Relaxed point defects in BeSnO3 (R-3c)

Each is one defect in a periodic cell, named by the atoms that it adds and removes. Nearby atoms may have rearranged, and its site needn't be the most stable one. Unless it was free, the lattice is the bulk crystal's, which may come from another functional.

One O vacancy (Be16O47Sn16, charge +2), loosely relaxed in r2SCAN:
79
Lattice="-4.8953 -8.479 0 -9.7907 0 0 -4.8953 -2.8263 -9.723" pbc="T T T"
Sn -14.671 -2.83 -9.691
Be -9.723 -5.716 -8.655
O -11.26 -5.751 -8.619
O -13.787 -9.914 -8.495
Be -12.235 -9.91 -8.482
O -16.351 -8.58 -8.513
O -11.458 -8.571 -8.51
O -13.889 -6.991 -8.508
O -8.967 -7.039 -8.525
Be -14.685 -5.663 -8.484
O -6.443 -5.67 -8.509
O -13.88 -4.323 -8.46
O -9.043 -4.34 -8.546
O -11.456 -2.798 -8.477
Be -17.116 -9.921 -8.447
O -6.54 -2.764 -8.429
O -8.872 -9.997 -8.325
Sn -12.129 -4.419 -7.438
Sn -14.687 -8.479 -7.312
Sn -9.795 -8.454 -7.297
Sn -7.415 -4.277 -7.329
O -15.542 -9.977 -6.086
O -13.038 -8.391 -6.066
O -8.113 -8.432 -6.053
O -15.591 -7.087 -6.063
Be -12.243 -7.063 -6.051
Be -7.348 -7.067 -6.1
O -10.696 -7.044 -6.088
O -13.009 -5.698 -6.101
O -8.144 -5.74 -6.086
O -10.644 -4.154 -6.069
O -5.689 -4.238 -6.133
Be -9.834 -2.826 -6.077
O -8.274 -2.827 -6.076
Be -5.367 -2.826 -6.087
O -10.587 -9.893 -6.021
Sn -14.688 -5.677 -4.855
Sn -12.308 -9.855 -4.821
Sn -9.795 -5.653 -4.84
Sn -7.235 -9.711 -4.712
O -3.977 -4.136 -3.828
Be -9.79 -8.467 -3.666
Be -12.221 -4.214 -3.704
O -8.893 -4.218 -3.657
Be -7.341 -4.222 -3.668
O -11.458 -2.858 -3.677
O -6.543 -2.888 -3.718
O -4.091 -1.329 -3.689
O -11.339 -8.46 -3.644
O -13.862 -7.094 -3.624
O -8.994 -7.14 -3.642
O -11.456 -5.554 -3.638
O -6.562 -5.56 -3.64
O -9.043 -1.315 -3.605
Be -14.619 -8.418 -3.499
O -6.365 -8.381 -3.535
Sn -4.879 -2.825 -2.464
Sn -12.206 -7.045 -2.406
Sn -7.342 -7.019 -2.381
Sn -9.785 -2.828 -2.407
O -5.656 -4.318 -1.262
O -5.781 -1.405 -1.251
O -13.011 -8.543 -1.203
O -8.092 -8.549 -1.203
O -10.553 -6.991 -1.202
O -5.656 -6.987 -1.168
O -13.129 -5.655 -1.212
Be -9.8 -5.653 -1.214
O -8.262 -5.653 -1.213
Be -4.88 -5.653 -1.214
O -10.555 -4.315 -1.226
O -8.094 -2.757 -1.227
O -3.22 -2.763 -1.227
O -10.677 -1.424 -1.178
Be -7.333 -1.407 -1.245
Be -2.438 -1.421 -1.184
Sn -9.781 -8.479 -0.023
Sn -12.21 -4.261 -0.023
Sn -7.342 -4.289 -0.048

One O vacancy (Be16O47Sn16, charge +1, atomic moments summing to 0.6 μB), relaxed in r2SCAN:
79
Lattice="-4.8953 -8.479 0 -9.7907 0 0 -4.8953 -2.8263 -9.723" pbc="T T T"
Sn -4.896 -2.829 -9.714
Be -9.78 -5.669 -8.556
Be -17.123 -9.897 -8.488
O -13.781 -9.899 -8.507
Be -12.234 -9.898 -8.503
O -16.361 -8.556 -8.512
O -11.456 -8.558 -8.508
O -13.904 -6.994 -8.507
O -9.005 -7.003 -8.526
Be -14.688 -5.662 -8.502
O -11.324 -5.677 -8.529
O -6.445 -5.658 -8.511
O -13.904 -4.322 -8.51
O -9.03 -4.321 -8.524
O -11.455 -2.759 -8.501
O -6.552 -2.756 -8.466
O -8.881 -9.961 -8.394
Sn -14.681 -8.479 -7.307
Sn -9.79 -8.453 -7.302
Sn -12.207 -4.286 -7.337
Sn -7.38 -4.26 -7.315
O -15.477 -9.969 -6.087
O -13.015 -8.401 -6.073
O -8.115 -8.414 -6.078
O -15.581 -7.074 -6.076
Be -12.232 -7.065 -6.069
O -10.686 -7.06 -6.074
Be -7.336 -7.067 -6.082
O -13.012 -5.719 -6.074
O -8.119 -5.732 -6.078
O -10.579 -4.164 -6.066
O -5.654 -4.202 -6.117
Be -9.794 -2.827 -6.075
O -8.24 -2.827 -6.075
Be -5.118 -2.827 -6.093
O -10.548 -9.931 -6.039
Sn -14.685 -5.678 -4.85
Sn -12.271 -9.874 -4.837
Sn -7.309 -9.84 -4.812
Sn -9.787 -5.654 -4.845
O -3.985 -4.172 -3.757
Be -9.793 -8.471 -3.65
Be -12.227 -4.235 -3.663
O -11.455 -2.894 -3.653
O -6.555 -2.898 -3.68
Be -14.673 -8.462 -3.597
O -11.34 -8.473 -3.642
O -6.427 -8.451 -3.622
O -13.9 -7.128 -3.624
O -9.008 -7.139 -3.644
O -11.466 -5.577 -3.639
O -6.56 -5.573 -3.642
O -8.887 -4.234 -3.645
Be -7.339 -4.234 -3.647
O -9.029 -1.333 -3.629
O -4.113 -1.332 -3.644
Sn -12.228 -7.063 -2.415
Sn -7.342 -7.053 -2.413
Sn -9.781 -2.83 -2.416
Sn -4.895 -2.825 -2.439
O -8.103 -8.551 -1.209
O -13.009 -8.547 -1.199
O -10.558 -6.991 -1.214
O -5.665 -6.991 -1.192
O -13.139 -5.654 -1.212
Be -9.79 -5.652 -1.214
O -8.244 -5.653 -1.213
Be -4.894 -5.653 -1.214
O -10.559 -4.314 -1.216
O -5.665 -4.314 -1.235
O -8.103 -2.755 -1.221
O -3.217 -2.759 -1.231
O -10.686 -1.415 -1.209
Be -7.338 -1.41 -1.21
O -5.789 -1.411 -1.221
Be -2.443 -1.417 -1.218
Sn -9.782 -8.476 -0.014
Sn -7.341 -4.251 -0.014
Sn -12.228 -4.244 -0.014

One Be vacancy (Be15O48Sn16, charge -2), relaxed in r2SCAN:
79
Lattice="-4.8953 -8.479 0 -9.7907 0 0 -4.8953 -2.8263 -9.723" pbc="T T T"
Sn -12.232 -7.054 -9.714
Sn -7.356 -7.067 -9.713
Sn -9.781 -2.838 -9.713
Sn -4.896 -2.826 -9.696
O -8.879 -9.869 -8.55
O -6.595 -2.754 -8.551
Be -17.129 -9.9 -8.492
O -13.783 -9.885 -8.509
Be -12.233 -9.885 -8.493
O -16.356 -8.558 -8.508
O -11.467 -8.543 -8.534
O -13.918 -6.993 -8.509
O -9.034 -7.01 -8.493
Be -14.693 -5.652 -8.494
O -6.448 -5.659 -8.534
O -11.344 -5.628 -8.495
O -13.899 -4.334 -8.55
O -8.991 -4.32 -8.492
O -11.455 -2.754 -8.533
Be -9.789 -5.653 -8.446
Sn -14.685 -8.48 -7.276
Sn -9.805 -8.532 -7.255
Sn -12.277 -4.202 -7.255
Sn -7.288 -4.223 -7.254
O -15.426 -9.956 -6.065
O -10.628 -9.858 -6.079
O -13.037 -8.381 -6.067
O -8.113 -8.4 -6.077
O -15.594 -7.101 -6.065
Be -12.24 -7.062 -6.077
Be -7.345 -7.07 -6.077
O -10.698 -7.031 -6.088
O -8.141 -5.75 -6.088
O -13.008 -5.732 -6.077
O -5.731 -4.275 -6.077
O -10.531 -4.177 -6.088
O -13.014 -2.826 -6.079
Be -9.787 -2.827 -6.077
O -8.25 -2.827 -6.076
Sn -9.79 -5.652 -4.877
Sn -4.908 -5.599 -4.899
Sn -2.487 -1.453 -4.9
Sn -7.29 -1.428 -4.9
Be -14.685 -8.478 -3.709
Be -9.797 -8.478 -3.661
O -6.449 -8.504 -3.661
O -13.929 -7.121 -3.66
Be -12.233 -4.233 -3.66
Be -7.337 -4.246 -3.662
O -8.991 -1.333 -3.661
O -11.342 -8.47 -3.622
O -9.022 -7.137 -3.645
O -11.459 -5.574 -3.644
O -6.571 -5.587 -3.619
O -3.982 -4.261 -3.605
O -8.887 -4.245 -3.646
O -11.455 -2.899 -3.621
O -6.593 -2.898 -3.604
O -4.107 -1.318 -3.604
Sn -4.893 -2.826 -2.459
Sn -12.251 -7.064 -2.44
Sn -7.335 -7.079 -2.44
Sn -9.783 -2.815 -2.442
O -13.018 -8.554 -1.22
O -8.115 -8.555 -1.216
O -10.564 -6.994 -1.215
O -5.664 -6.998 -1.22
O -13.141 -5.653 -1.215
Be -9.791 -5.654 -1.215
O -8.242 -5.654 -1.216
Be -4.901 -5.653 -1.215
O -10.564 -4.313 -1.216
O -5.665 -4.307 -1.211
O -8.115 -2.751 -1.216
O -3.227 -2.753 -1.211
O -10.687 -1.408 -1.22
Be -7.34 -1.409 -1.216
O -5.793 -1.42 -1.211
Be -2.445 -1.418 -1.215

One Be vacancy (Be15O48Sn16, charge -1, atomic moments summing to 0.9 μB), loosely relaxed in r2SCAN:
79
Lattice="-4.8953 -8.479 0 -9.7907 0 0 -4.8953 -2.8263 -9.723" pbc="T T T"
Sn -12.233 -7.056 -9.721
Sn -7.351 -7.06 -9.721
Sn -4.893 -2.83 -9.705
Be -17.121 -9.894 -8.512
O -13.785 -9.885 -8.51
Be -12.236 -9.879 -8.507
O -8.873 -9.879 -8.545
O -16.356 -8.549 -8.507
O -11.46 -8.544 -8.522
O -13.914 -6.995 -8.506
O -9.026 -6.998 -8.502
Be -14.69 -5.655 -8.506
Be -9.799 -5.652 -8.471
O -11.351 -5.637 -8.491
O -6.447 -5.648 -8.52
O -13.905 -4.33 -8.536
O -9.015 -4.314 -8.51
O -11.451 -2.75 -8.527
O -6.589 -2.745 -8.542
Sn -14.685 -8.476 -7.277
Sn -9.774 -8.522 -7.291
Sn -12.272 -4.203 -7.268
Sn -7.336 -4.208 -7.307
O -15.445 -9.955 -6.072
O -10.644 -9.891 -6.091
O -13.023 -8.402 -6.062
O -8.108 -8.396 -6.08
O -15.58 -7.05 -6.07
Be -12.234 -7.074 -6.078
O -10.685 -7.079 -6.081
Be -7.338 -7.056 -6.076
O -13.004 -5.734 -6.073
O -8.119 -5.723 -6.092
O -10.544 -4.179 -6.085
O -5.742 -4.24 -6.068
O -13.053 -2.831 -6.077
Be -9.796 -2.827 -6.076
O -8.254 -2.827 -6.078
Sn -9.788 -5.656 -4.877
Sn -4.872 -5.615 -4.853
Sn -2.488 -1.455 -4.888
Sn -7.332 -1.439 -4.856
Be -14.694 -8.483 -3.683
O -6.455 -8.496 -3.665
O -11.342 -8.48 -3.634
Be -9.794 -8.476 -3.649
O -13.92 -7.137 -3.646
O -9.017 -7.137 -3.648
O -11.458 -5.583 -3.645
O -6.562 -5.587 -3.632
Be -7.339 -4.252 -3.649
O -3.976 -4.251 -3.611
Be -12.223 -4.239 -3.639
O -8.889 -4.247 -3.646
O -11.45 -2.904 -3.627
O -6.588 -2.907 -3.614
O -9.012 -1.341 -3.648
O -4.113 -1.322 -3.614
Sn -4.893 -2.822 -2.45
Sn -12.243 -7.071 -2.429
Sn -7.335 -7.076 -2.434
Sn -9.785 -2.823 -2.426
O -13.015 -8.556 -1.219
O -8.114 -8.551 -1.218
O -10.562 -6.991 -1.218
O -5.662 -6.996 -1.218
O -13.135 -5.652 -1.215
Be -9.786 -5.652 -1.215
O -8.237 -5.653 -1.215
Be -4.895 -5.653 -1.214
O -10.564 -4.313 -1.213
O -5.663 -4.309 -1.213
O -8.115 -2.754 -1.215
O -3.223 -2.75 -1.214
O -10.689 -1.408 -1.219
Be -7.341 -1.413 -1.211
O -5.794 -1.42 -1.212
Be -2.446 -1.414 -1.221
Sn -4.891 -0.004 -0.008

One Sn vacancy (Be16O48Sn15, charge -4), loosely relaxed in r2SCAN:
79
Lattice="-4.8953 -8.479 0 -9.7907 0 0 -4.8953 -2.8263 -9.723" pbc="T T T"
Sn -14.686 -11.304 -9.721
O -11.451 -8.552 -8.55
O -6.45 -5.639 -8.551
O -11.474 -2.761 -8.553
Be -17.21 -9.919 -8.497
O -13.761 -9.881 -8.528
Be -12.168 -9.943 -8.494
O -16.359 -8.573 -8.526
O -13.933 -6.976 -8.53
O -9.006 -6.971 -8.493
O -11.33 -5.669 -8.493
Be -9.792 -5.651 -8.5
Be -14.675 -5.566 -8.498
O -9.039 -4.311 -8.494
O -8.878 -9.923 -8.227
O -13.958 -4.299 -8.212
O -6.534 -2.72 -8.204
Sn -14.684 -8.479 -7.307
Sn -9.78 -8.493 -7.28
Sn -12.255 -4.239 -7.279
Sn -7.341 -4.225 -7.28
Be -4.906 -2.831 -6.675
O -15.488 -9.977 -6.137
O -12.989 -8.423 -6.139
O -15.585 -7.039 -6.137
O -10.684 -7.049 -6.093
O -8.139 -5.73 -6.093
O -10.553 -4.182 -6.094
O -10.54 -9.946 -6.03
O -8.132 -8.348 -5.972
Be -12.234 -7.085 -6.032
Be -7.331 -7.052 -6.032
O -12.955 -5.743 -5.971
O -5.703 -4.156 -6.031
O -13.138 -2.854 -6.037
O -8.29 -2.87 -5.971
Be -9.813 -2.821 -6.029
Sn -9.793 -5.653 -4.861
Sn -4.896 -5.651 -4.862
Sn -7.343 -1.413 -4.863
Sn -2.449 -1.414 -4.862
O -11.294 -8.435 -3.752
O -6.628 -5.562 -3.751
O -11.451 -2.957 -3.751
Be -9.77 -8.482 -3.692
O -6.445 -8.452 -3.687
O -13.883 -7.148 -3.694
Be -12.252 -4.253 -3.69
Be -7.348 -4.22 -3.69
O -9.042 -1.36 -3.695
O -9.028 -7.122 -3.627
O -11.445 -5.576 -3.628
O -8.898 -4.257 -3.629
O -3.998 -4.266 -3.587
O -6.594 -2.881 -3.583
O -4.096 -1.327 -3.586
Be -14.678 -8.477 -3.065
Sn -12.247 -7.081 -2.443
Sn -7.324 -7.065 -2.439
Sn -9.804 -2.812 -2.442
Sn -4.897 -2.827 -2.416
O -13.045 -8.585 -1.516
O -5.629 -7.001 -1.503
O -10.706 -1.381 -1.495
O -8.11 -8.543 -1.169
O -10.546 -6.994 -1.228
O -13.133 -5.666 -1.171
Be -9.793 -5.653 -1.222
Be -4.908 -5.736 -1.222
O -8.256 -5.634 -1.229
O -10.579 -4.332 -1.228
O -5.65 -4.326 -1.191
O -8.132 -2.751 -1.171
O -3.224 -2.731 -1.196
Be -7.412 -1.361 -1.229
O -5.819 -1.423 -1.195
Be -2.374 -1.385 -1.225
Sn -7.343 -4.24 0.001
Sn -2.449 -4.239 0

One Sn vacancy (Be16O48Sn15, charge -3, atomic moments summing to 0.8 μB), loosely relaxed in r2SCAN:
79
Lattice="-4.8953 -8.479 0 -9.7907 0 0 -4.8953 -2.8263 -9.723" pbc="T T T"
Sn -12.238 -7.063 -9.721
Sn -7.346 -7.065 -9.721
Sn -9.793 -2.827 -9.721
O -11.448 -8.55 -8.56
O -6.458 -5.637 -8.559
O -11.479 -2.77 -8.562
Be -17.198 -9.922 -8.494
O -13.766 -9.886 -8.523
Be -12.178 -9.929 -8.492
O -16.364 -8.571 -8.521
O -13.932 -6.979 -8.524
O -9.009 -6.975 -8.493
O -11.335 -5.666 -8.49
Be -9.794 -5.651 -8.502
Be -14.688 -5.587 -8.503
O -9.038 -4.311 -8.495
O -8.878 -9.941 -8.208
O -13.975 -4.301 -8.202
O -6.525 -2.708 -8.184
Sn -14.686 -8.48 -7.311
Sn -9.789 -8.475 -7.282
Sn -12.237 -4.238 -7.277
Sn -7.352 -4.238 -7.283
Be -4.905 -2.815 -6.711
O -15.483 -9.974 -6.131
O -10.555 -9.938 -6.053
O -12.995 -8.415 -6.128
O -15.583 -7.044 -6.125
O -10.687 -7.043 -6.091
O -8.135 -5.732 -6.091
O -10.549 -4.178 -6.088
O -5.683 -4.169 -6.07
O -13.131 -2.84 -6.064
O -8.132 -8.351 -5.976
Be -12.235 -7.08 -6.036
Be -7.33 -7.054 -6.033
O -12.959 -5.737 -5.978
O -8.28 -2.867 -5.977
Be -9.808 -2.819 -6.028
Sn -9.791 -5.653 -4.862
Sn -4.896 -5.652 -4.862
Sn -7.343 -1.413 -4.863
Sn -2.448 -1.414 -4.863
Be -9.774 -8.485 -3.693
O -6.45 -8.469 -3.656
O -11.302 -8.437 -3.747
O -13.901 -7.133 -3.655
O -6.624 -5.568 -3.744
Be -12.252 -4.252 -3.689
Be -7.348 -4.225 -3.686
O -11.45 -2.955 -3.745
O -9.029 -1.368 -3.674
O -9.033 -7.126 -3.632
O -11.447 -5.574 -3.631
O -8.896 -4.262 -3.63
O -4 -4.261 -3.596
O -6.587 -2.889 -3.595
O -4.1 -1.331 -3.592
Be -14.672 -8.489 -3.031
Sn -12.236 -7.067 -2.44
Sn -7.341 -7.067 -2.443
Sn -9.793 -2.828 -2.442
Sn -4.897 -2.825 -2.409
O -13.058 -8.597 -1.54
O -5.613 -6.999 -1.511
O -10.708 -1.365 -1.51
O -8.106 -8.533 -1.161
O -10.545 -6.993 -1.228
O -13.125 -5.667 -1.164
Be -9.789 -5.653 -1.221
Be -4.896 -5.716 -1.216
O -8.249 -5.636 -1.231
O -10.575 -4.329 -1.229
O -5.653 -4.323 -1.197
O -8.137 -2.753 -1.162
O -3.219 -2.733 -1.201
Be -7.405 -1.374 -1.231
O -5.817 -1.418 -1.201
Be -2.389 -1.382 -1.227

One interstitial O atom (Be16O49Sn16, charge -2), loosely relaxed in r2SCAN:
81
Lattice="-4.8953 -8.479 0 -9.7907 0 0 -4.8953 -2.8263 -9.723" pbc="T T T"
Sn -12.31 -7.024 -9.658
Sn -9.818 -2.842 -9.721
Be -12.231 -9.905 -8.563
O -6.485 -5.637 -8.623
O -13.769 -4.301 -8.621
O -6.567 -2.763 -8.603
Be -17.123 -9.873 -8.503
O -13.786 -9.904 -8.503
O -8.877 -9.914 -8.515
O -11.485 -8.551 -8.514
O -16.34 -8.54 -8.501
O -9.01 -7.015 -8.508
Be -9.798 -5.682 -8.532
O -9.041 -4.327 -8.504
O -11.454 -2.726 -8.474
O -11.333 -5.681 -8.437
O -13.945 -6.908 -8.347
Be -14.752 -5.47 -8.141
Sn -7.351 -4.24 -7.37
Sn -14.667 -8.478 -7.263
Sn -9.805 -8.519 -7.302
Sn -12.239 -4.224 -7.269
O -5.43 -4.523 -6.711
O -15.481 -9.988 -6.101
O -10.605 -10.023 -6.138
O -12.981 -8.412 -6.06
O -8.122 -8.431 -6.086
O -10.653 -7.076 -6.069
Be -7.328 -7.095 -6.065
O -8.065 -5.731 -6.085
O -10.534 -4.163 -6.071
Be -9.766 -2.825 -6.061
O -8.209 -2.834 -6.1
O -15.582 -7.116 -5.998
Be -12.214 -7.061 -6.025
O -12.958 -5.707 -5.984
O -13.199 -2.896 -5.988
Be -5.033 -3.007 -5.924
Sn -9.726 -5.641 -4.865
Sn -2.466 -1.443 -4.862
Sn -4.928 -5.551 -4.832
Sn -7.319 -1.423 -4.831
O -5.831 -3.598 -4.646
O -9.111 -1.33 -3.765
Be -14.73 -8.452 -3.712
O -6.489 -8.48 -3.653
O -11.312 -8.406 -3.706
O -13.931 -7.126 -3.672
O -8.793 -4.19 -3.717
Be -7.154 -4.08 -3.734
O -11.433 -2.911 -3.662
Be -9.776 -8.461 -3.636
O -8.99 -7.135 -3.637
O -11.372 -5.598 -3.627
Be -12.15 -4.27 -3.587
O -4.145 -1.347 -3.648
O -6.569 -5.587 -3.536
O -3.858 -4.379 -3.417
O -6.924 -2.461 -3.037
Sn -12.268 -7.063 -2.454
Sn -4.913 -2.873 -2.471
Sn -9.751 -2.83 -2.459
Sn -7.335 -7.057 -2.394
Be -7.282 -1.592 -1.579
O -12.981 -8.648 -1.376
O -10.587 -4.346 -1.287
O -10.696 -1.4 -1.287
O -8.131 -8.554 -1.22
O -10.582 -7.01 -1.223
O -5.646 -7.011 -1.199
Be -9.81 -5.673 -1.233
Be -4.909 -5.65 -1.176
O -5.695 -4.313 -1.168
O -3.226 -2.755 -1.23
Be -2.451 -1.418 -1.228
O -13.14 -5.723 -1.136
O -8.27 -5.669 -1.149
O -8.256 -2.771 -1.075
O -5.744 -1.461 -1.145
Sn -9.713 -0.056 -0.059
Sn -12.227 -4.246 -0.032

One interstitial O atom (Be16O49Sn16, charge -1, atomic moments summing to 0.9 μB), loosely relaxed in r2SCAN:
81
Lattice="-4.8953 -8.479 0 -9.7907 0 0 -4.8953 -2.8263 -9.723" pbc="T T T"
Sn -12.275 -7.046 -9.675
Sn -9.81 -2.821 -9.702
O -6.473 -5.647 -8.597
O -13.794 -4.326 -8.629
O -6.585 -2.759 -8.589
Be -17.126 -9.886 -8.479
O -13.787 -9.886 -8.504
Be -12.233 -9.893 -8.54
O -8.879 -9.907 -8.51
O -16.346 -8.553 -8.489
O -11.477 -8.547 -8.499
O -9.001 -7.004 -8.487
Be -9.8 -5.677 -8.503
O -9.043 -4.324 -8.508
O -11.455 -2.737 -8.459
O -13.931 -6.943 -8.408
O -11.34 -5.675 -8.447
Be -14.72 -5.563 -8.305
Sn -7.358 -4.236 -7.354
Sn -14.673 -8.476 -7.265
Sn -9.797 -8.503 -7.293
Sn -12.251 -4.233 -7.263
O -5.414 -4.433 -6.705
O -15.474 -9.97 -6.074
O -10.59 -9.99 -6.125
O -12.999 -8.405 -6.053
O -8.119 -8.416 -6.072
O -10.664 -7.071 -6.059
Be -7.334 -7.077 -6.068
O -8.071 -5.713 -6.072
O -10.555 -4.167 -6.07
Be -9.793 -2.825 -6.079
O -8.245 -2.802 -6.13
O -15.582 -7.085 -6.026
Be -12.218 -7.065 -6.027
O -12.976 -5.718 -5.995
O -13.188 -2.875 -6.007
Be -5.006 -2.949 -5.991
Sn -9.75 -5.643 -4.859
O -6.03 -3.689 -4.909
Sn -7.321 -1.428 -4.854
Sn -2.47 -1.437 -4.852
Sn -4.912 -5.612 -4.83
Be -7.202 -4.167 -3.772
Be -14.702 -8.477 -3.665
O -11.328 -8.446 -3.672
O -13.915 -7.141 -3.651
O -8.815 -4.21 -3.707
O -9.045 -1.344 -3.693
Be -9.786 -8.475 -3.64
O -6.463 -8.489 -3.644
O -9.003 -7.14 -3.633
O -11.419 -5.582 -3.63
Be -12.202 -4.251 -3.615
O -11.446 -2.909 -3.646
O -4.146 -1.356 -3.642
O -6.541 -5.608 -3.535
O -3.942 -4.296 -3.517
O -6.76 -2.646 -3.196
Sn -12.24 -7.062 -2.441
Sn -7.341 -7.072 -2.394
Sn -9.764 -2.849 -2.449
Sn -4.868 -2.837 -2.377
Be -7.309 -1.493 -1.4
O -12.987 -8.597 -1.299
O -10.568 -4.34 -1.251
O -10.677 -1.403 -1.264
O -8.131 -8.566 -1.212
O -10.571 -7.002 -1.209
O -5.652 -7.006 -1.196
O -13.138 -5.683 -1.178
Be -9.792 -5.669 -1.214
O -8.252 -5.664 -1.165
Be -4.904 -5.654 -1.184
O -3.195 -2.754 -1.198
Be -2.426 -1.412 -1.194
O -5.657 -4.306 -1.137
O -8.184 -2.767 -1.142
O -5.767 -1.429 -1.145
Sn -12.22 -4.261 -0.002
Sn -9.746 -0.027 -0.029

One interstitial Be atom (Be17O48Sn16, charge +2), loosely relaxed in r2SCAN:
81
Lattice="-4.8953 -8.479 0 -9.7907 0 0 -4.8953 -2.8263 -9.723" pbc="T T T"
Sn -14.684 -11.286 -9.697
Sn -17.119 -7.084 -9.692
Sn -12.256 -7.069 -9.696
O -13.738 -9.902 -8.49
O -16.387 -8.588 -8.49
O -11.441 -8.548 -8.474
O -9.015 -7 -8.488
O -13.926 -6.95 -8.489
O -11.344 -5.652 -8.488
Be -9.79 -5.654 -8.493
O -6.46 -5.637 -8.475
O -9.013 -4.309 -8.489
O -11.469 -2.775 -8.473
Be -17.158 -9.932 -8.44
Be -12.187 -9.897 -8.437
Be -14.707 -5.612 -8.438
O -8.951 -10.027 -8.335
O -14.005 -4.189 -8.324
O -6.409 -2.738 -8.325
Sn -14.687 -8.479 -7.311
Sn -9.792 -8.44 -7.238
Sn -12.197 -4.256 -7.243
Sn -7.379 -4.269 -7.238
Be -4.904 -2.84 -7.097
O -15.45 -9.968 -6.089
O -10.52 -10.042 -6.056
O -13.015 -8.399 -6.09
O -8.114 -8.405 -6.057
O -15.589 -7.075 -6.087
Be -12.241 -7.063 -6.058
Be -7.343 -7.071 -6.057
O -13.01 -5.727 -6.056
O -5.627 -4.097 -6.057
O -13.222 -2.83 -6.055
Be -9.786 -2.828 -6.056
O -8.244 -2.827 -6.055
O -10.695 -7.061 -6.026
O -8.119 -5.736 -6.025
O -10.555 -4.167 -6.025
Be -4.891 -2.83 -4.989
Sn -17.089 -9.872 -4.878
Sn -12.27 -9.864 -4.877
Sn -14.695 -5.704 -4.877
Sn -9.788 -5.657 -4.806
O -4.058 -4.095 -3.793
O -6.412 -2.918 -3.788
O -4.21 -1.465 -3.786
Be -9.809 -8.522 -3.677
Be -12.262 -4.201 -3.678
Be -7.296 -4.237 -3.675
Be -14.684 -8.481 -3.618
O -11.352 -8.493 -3.641
O -6.448 -8.48 -3.621
O -9.031 -7.182 -3.624
O -13.908 -7.135 -3.621
O -6.549 -5.585 -3.638
O -11.493 -5.546 -3.624
O -8.848 -4.233 -3.625
O -11.467 -2.88 -3.638
O -9.011 -1.348 -3.623
Sn -12.221 -7.057 -2.414
Sn -7.362 -7.059 -2.416
Sn -9.781 -2.846 -2.41
Sn -4.895 -2.826 -2.3
O -8.106 -8.568 -1.195
O -12.992 -8.54 -1.196
O -10.562 -6.991 -1.197
O -5.688 -6.985 -1.195
O -13.155 -5.653 -1.199
Be -9.79 -5.653 -1.194
O -8.243 -5.654 -1.194
Be -4.907 -5.653 -1.196
O -10.563 -4.315 -1.196
O -5.688 -4.32 -1.197
O -3.201 -2.768 -1.196
O -8.105 -2.739 -1.196
O -10.685 -1.435 -1.192
Be -7.335 -1.404 -1.196
O -5.79 -1.394 -1.196
Be -2.44 -1.424 -1.193
Sn -14.678 -8.479 -0.089

One interstitial Sn atom (Be16O48Sn17, charge +4), loosely relaxed in r2SCAN:
81
Lattice="-4.8953 -8.479 0 -9.7907 0 0 -4.8953 -2.8263 -9.723" pbc="T T T"
Sn -14.678 -11.278 -9.68
Sn -17.103 -7.115 -9.681
Sn -12.293 -7.098 -9.677
Be -17.175 -9.966 -8.457
O -13.715 -9.928 -8.476
O -16.409 -8.624 -8.484
O -11.445 -8.564 -8.486
O -8.999 -6.997 -8.498
O -13.938 -6.935 -8.472
O -11.343 -5.693 -8.498
Be -9.792 -5.666 -8.486
O -6.463 -5.647 -8.489
O -9.038 -4.314 -8.492
O -11.478 -2.797 -8.489
O -8.988 -10.051 -8.374
Be -12.165 -9.919 -8.439
Be -14.719 -5.598 -8.429
O -14.008 -4.153 -8.343
O -6.37 -2.773 -8.349
Be -4.857 -2.792 -7.566
Sn -14.69 -8.498 -7.36
Sn -9.809 -8.388 -7.269
Sn -12.15 -4.301 -7.269
Sn -7.42 -4.317 -7.265
O -15.369 -9.988 -6.104
O -10.675 -9.943 -6.125
O -13.068 -8.335 -6.101
O -15.648 -7.184 -6.098
Be -7.397 -7.114 -6.083
Be -12.251 -7.029 -6.081
O -5.685 -4.337 -6.076
Be -9.751 -2.869 -6.082
O -13.07 -2.771 -6.143
O -8.161 -8.458 -6.033
O -10.715 -7.05 -6.04
O -8.151 -5.776 -6.046
O -13.032 -5.695 -6.025
O -10.536 -4.188 -6.039
O -8.202 -2.859 -6.028
Sn -4.905 -2.857 -4.994
Sn -16.938 -9.818 -4.869
Sn -12.427 -9.774 -4.867
Sn -14.723 -5.913 -4.858
Sn -9.799 -5.675 -4.811
O -4.059 -4.194 -3.676
O -6.493 -2.904 -3.677
O -4.159 -1.447 -3.69
O -11.364 -8.523 -3.642
Be -9.825 -8.509 -3.639
O -6.439 -8.449 -3.582
O -13.878 -7.204 -3.579
O -9.047 -7.188 -3.617
O -11.482 -5.567 -3.617
O -6.549 -5.609 -3.629
O -8.864 -4.271 -3.617
Be -7.33 -4.284 -3.638
Be -12.236 -4.233 -3.633
O -11.483 -2.892 -3.647
O -9.076 -1.379 -3.586
Be -14.694 -8.504 -3.482
Sn -12.188 -7.051 -2.403
Sn -7.408 -7.055 -2.4
Sn -9.795 -2.913 -2.407
Sn -4.905 -2.851 -2.115
O -12.986 -8.558 -1.24
O -8.11 -8.583 -1.181
O -10.554 -7.013 -1.188
O -5.706 -6.992 -1.239
O -13.158 -5.677 -1.182
Be -9.799 -5.674 -1.198
O -8.262 -5.659 -1.183
Be -4.906 -5.679 -1.187
O -10.579 -4.349 -1.193
O -8.121 -2.756 -1.18
O -3.18 -2.791 -1.158
O -10.703 -1.474 -1.244
Be -7.35 -1.427 -1.192
O -5.81 -1.383 -1.155
Be -2.451 -1.436 -1.198
O -5.716 -4.368 -1.15
Sn -14.697 -8.504 -0.238
